Relaxed surfaces of NaNb3N4 (P-3m1)

Miller indices refer to the conventional cell with roughly a = 3.0 Å, c = 11.4 Å. A slab's termination, or an adsorbate's site, needn't be the most stable one. Unless it was free, the lattice is the bulk crystal's, which may come from another functional.

A (0001) slab (8 N, 2 Na and 6 Nb atoms), relaxed in r2SCAN with the first 6 atoms held:
16
Lattice="3.0713 0 0 0 5.3196 0 0 0 25.8316" pbc="T T F"
N 0 1.773 11.671
N 1.536 4.433 11.671
Nb 0 0 12.916
Nb 1.536 2.66 12.916
N 1.536 0.887 14.161
N 0 3.546 14.161
Na 0 0.012 7.601
N 0 1.759 9.149
N 1.536 4.443 9.109
Nb 0 3.528 10.219
Nb 1.536 0.899 10.272
Nb 0 1.761 15.56
Nb 1.536 4.451 15.612
N 1.536 0.901 16.683
N 0 3.536 16.723
Na 1.536 2.648 18.231

A (0001) slab (4 N, 1 Na and 3 Nb atoms), relaxed in r2SCAN with the first 3 atoms held:
8
Lattice="3.0713 0 0 -1.5356 2.6598 0 0 0 24.1196" pbc="T T F"
Nb 0 0 11.204
N 1.536 0.887 12.449
Nb 0 1.773 13.86
N 0 1.773 7.477
Nb 1.536 0.887 8.464
N 0 1.773 9.984
N 1.536 0.887 15.051
Na 0 0 16.575

A (01-13) slab (40 N, 10 Na and 30 Nb atoms), relaxed in r2SCAN with the first 30 atoms held:
80
Lattice="6.1426 0 0 -1.5356 13.5988 0 0 0 25.5889" pbc="T T F"
Nb 1.536 10.251 10.877
Nb 4.607 10.251 10.877
N 0 11.692 10.927
N 3.071 11.692 10.927
N 0 5.531 11.012
N 3.071 5.531 11.012
Nb 0 7.58 11.718
Nb 3.071 7.58 11.718
N 0 9.628 12.423
N 3.071 9.628 12.423
N 0 3.467 12.508
N 3.071 3.467 12.508
Nb 1.536 4.909 12.558
Nb 4.607 4.909 12.558
Na 1.536 1.561 12.794
Na 4.607 1.561 12.794
Nb 0 11.811 13.031
Nb 3.071 11.811 13.031
N 1.536 13.253 13.081
N 4.607 13.253 13.081
N 1.536 7.092 13.166
N 4.607 7.092 13.166
Nb 1.536 9.14 13.871
Nb 4.607 9.14 13.871
N 1.536 11.189 14.577
N 4.607 11.189 14.577
N 1.536 5.028 14.662
N 4.607 5.028 14.662
Nb 0 6.469 14.712
Nb 3.071 6.469 14.712
Nb 0.004 4.451 7.765
N 3.076 0.722 7.928
N 0 6.59 8.126
N 0.001 0.452 8.26
N 3.072 6.706 8.328
Na -0.029 11.914 8.283
Na 3.087 12.012 8.282
Nb 1.479 1.706 8.412
Nb 4.668 1.714 8.411
N 1.517 10.029 8.63
N 4.623 10.018 8.623
N 1.594 3.904 8.804
N 4.551 3.905 8.8
Nb 3.07 8.823 8.82
Nb -0.001 8.537 8.954
Nb 1.585 5.984 9.394
Nb 4.562 5.979 9.394
N 4.559 8.047 10.291
N 1.583 8.051 10.293
N 1.557 1.869 10.376
N 4.586 1.871 10.376
Nb 3.071 3.427 10.422
Nb 0.002 3.399 10.479
Na 1.534 13.567 10.68
Na 4.608 13.556 10.693
Na 0.001 3.153 14.909
Na 3.07 3.164 14.896
Nb 1.534 13.321 15.11
N 1.514 1.253 15.213
N 4.628 1.251 15.213
Nb 4.607 13.293 15.166
N -0.047 8.669 15.295
N 3.119 8.674 15.298
Nb -0.049 10.736 16.195
Nb 3.116 10.741 16.195
Nb 1.536 8.183 16.635
Nb 4.608 7.897 16.769
N -0.059 12.816 16.785
N 3.127 12.816 16.789
N 0.018 6.691 16.959
N 3.055 6.702 16.966
Nb 1.593 1.416 17.177
Nb 4.546 1.408 17.178
N 3.071 2.67 17.329
Na 4.592 4.708 17.307
Na 1.565 4.806 17.306
N 4.606 10.014 17.261
N 1.535 10.13 17.463
N -0.005 2.399 17.661
Nb 1.532 12.269 17.824

A (0001) slab (8 N, 2 Na and 6 Nb atoms), relaxed in RPBE with the first 9 atoms held:
16
Lattice="3.0974 0 0 0 5.3649 0 0 0 26.0021" pbc="T T F"
Na 0 0.01 6.355
N 1.549 4.476 7.92
N 0 1.775 7.96
Nb 0 3.559 9.039
Nb 1.549 0.906 9.095
N 0 1.788 10.492
N 1.549 4.471 10.492
Nb 0 0 11.751
Nb 1.549 2.682 11.751
N 1.549 0.885 13.001
N 0 3.586 13.023
Nb 0 1.777 14.403
Nb 1.549 4.488 14.468
N 1.549 0.909 15.537
N 0 3.57 15.587
Na 1.549 2.666 17.149

A (0001) slab with O added as an adsorbate (16 N, 4 Na, 12 Nb and 1 O atoms), relaxed in RPBE with the first 18 atoms held:
33
Lattice="3.0974 5.3649 0 -3.0974 5.3649 0 0 0 26.0021" pbc="T T F"
Na 0 0.01 6.355
Na 0 5.375 6.355
N -1.549 4.476 7.92
N 1.549 4.476 7.92
N 0 1.775 7.96
N 0 7.14 7.96
Nb 0 3.559 9.039
Nb 0 8.924 9.039
Nb -1.549 6.271 9.095
Nb 1.549 6.271 9.095
N 0 1.788 10.492
N -1.549 4.471 10.492
N 1.549 4.471 10.492
N 0 7.153 10.492
Nb 0 0 11.751
Nb -1.549 2.682 11.751
Nb 1.549 2.682 11.751
Nb 0 5.365 11.751
N -0.037 3.55 12.951
N -1.549 6.273 13.011
N 1.549 6.296 13.009
N 0.037 8.915 12.951
Nb -0.025 1.821 14.389
Nb -1.549 4.485 14.36
Nb 0.025 7.186 14.389
N -1.549 6.281 15.526
N -0.064 3.594 15.555
N 0.064 8.959 15.555
N 1.549 6.46 15.728
Nb 1.549 4.528 16.158
Na -1.549 3.041 17.264
Na -1.549 7.159 17.634
O 1.549 4.137 17.981

A (0001) slab (16 N, 4 Na and 12 Nb atoms), relaxed in RPBE with the first 18 atoms held:
32
Lattice="3.0974 5.3649 0 -3.0974 5.3649 0 0 0 26.0021" pbc="T T F"
Na 0 0.01 6.355
Na 0 5.375 6.355
N -1.549 4.476 7.92
N 1.549 4.476 7.92
N 0 1.775 7.96
N 0 7.14 7.96
Nb 0 3.559 9.039
Nb 0 8.924 9.039
Nb -1.549 6.271 9.095
Nb 1.549 6.271 9.095
N 0 1.788 10.492
N -1.549 4.471 10.492
N 1.549 4.471 10.492
N 0 7.153 10.492
Nb 0 0 11.751
Nb -1.549 2.682 11.751
Nb 1.549 2.682 11.751
Nb 0 5.365 11.751
N -0.029 3.557 12.957
N -1.549 6.262 12.989
N 1.549 6.287 12.972
N 0.029 8.922 12.957
Nb -0.01 1.799 14.377
Nb -1.549 4.478 14.377
Nb 0.01 7.164 14.377
N -1.549 6.256 15.495
N -0.086 3.531 15.624
N 0.086 8.895 15.624
N 1.549 6.438 15.674
Nb 1.549 4.518 15.833
Na -1.549 2.914 17.362
Na -1.549 6.942 17.65
